Relaxed crystal structures

ZnPd(CN)4 (P42/mcm), relaxed in r2SCAN:
{"group": "P4_2/mcm", "cell": {"a": 5.375, "c": 13.408}, "sites": [["Zn", "2b", 0, 0, 0.25], ["Pd", "2c", 0.5, 0.5, 0], ["C", "8o", 0.3151, 0.3151, 0.1036], ["N", "8o", 0.2049, 0.2049, 0.1629]]}

ZnPt(CN)4 (Cccm), relaxed in r2SCAN:
{"group": "Cccm", "cell": {"a": 13.819, "b": 3.798, "c": 13.819}, "sites": [["Zn", "4a", 0, 0, 0.25], ["Pt", "4e", 0.25, 0.25, 0], ["C", "16m", 0.1491, 0.2415, 0.1009], ["N", "16m", 0.0899, 0.227, 0.16]]}

ZnAu(CN)3 (Ima2), relaxed in r2SCAN:
{"group": "Ima2", "cell": {"a": 18.015, "b": 4.93, "c": 8.462}, "sites": [["Au", "4a", 0, 0, 0], ["Zn", "4b", 0.25, 0.4643, 0.012], ["C", "8c", 0.1005, 0.1535, 0.0009], ["N", "8c", 0.1595, 0.2463, 0.0023], ["C", "4b", 0.25, 0.693, 0.2032], ["N", "4b", 0.25, 0.8242, 0.316]]}

CuZn(CN)3 (Ima2), relaxed in r2SCAN:
{"group": "Ima2", "cell": {"a": 16.927, "b": 5.287, "c": 8.413}, "sites": [["Cu", "4a", 0, 0, 0], ["Zn", "4b", 0.25, 0.4794, 0.0138], ["C", "8c", 0.0951, 0.1649, 0.0014], ["N", "8c", 0.155, 0.2707, 0.0033], ["C", "4b", 0.25, 0.6944, 0.2056], ["N", "4b", 0.25, 0.8187, 0.3182]]}

ZnPt(CN)4 (I4/mmm), relaxed in r2SCAN:
{"group": "I4/mmm", "cell": {"a": 7.28, "c": 6.8}, "sites": [["Zn", "2a", 0, 0, 0], ["Pt", "2b", 0, 0, 0.5], ["C", "8h", 0.308, 0.308, 0], ["N", "8h", 0.1958, 0.1958, 0]]}

ZnNi(CN)4 (I-4m2), relaxed in PBE:
{"group": "I-4m2", "cell": {"a": 9.349, "c": 5.394}, "sites": [["Zn", "2a", 0, 0, 0], ["Ni", "2c", 0, 0.5, 0.25], ["C", "8i", 0.3042, 0, 0.7762], ["N", "8i", 0.1815, 0, 0.8155]]}

ZnNi(CN)4 (Pccm), relaxed in r2SCAN:
{"group": "Pccm", "cell": {"a": 5.473, "b": 4.965, "c": 12.999}, "sites": [["Zn", "2e", 0, 0, 0.25], ["Ni", "2b", 0.5, 0.5, 0], ["C", "8r", 0.321, 0.328, 0.0988], ["N", "8r", 0.2057, 0.2169, 0.1602]]}

ZnPt(CN)4 (Pccm), relaxed in r2SCAN:
{"group": "Pccm", "cell": {"a": 5.978, "b": 4.621, "c": 13.467}, "sites": [["Zn", "2e", 0, 0, 0.25], ["Pt", "2b", 0.5, 0.5, 0], ["C", "8r", 0.3076, 0.3272, 0.103], ["N", "8r", 0.1933, 0.2237, 0.1624]]}
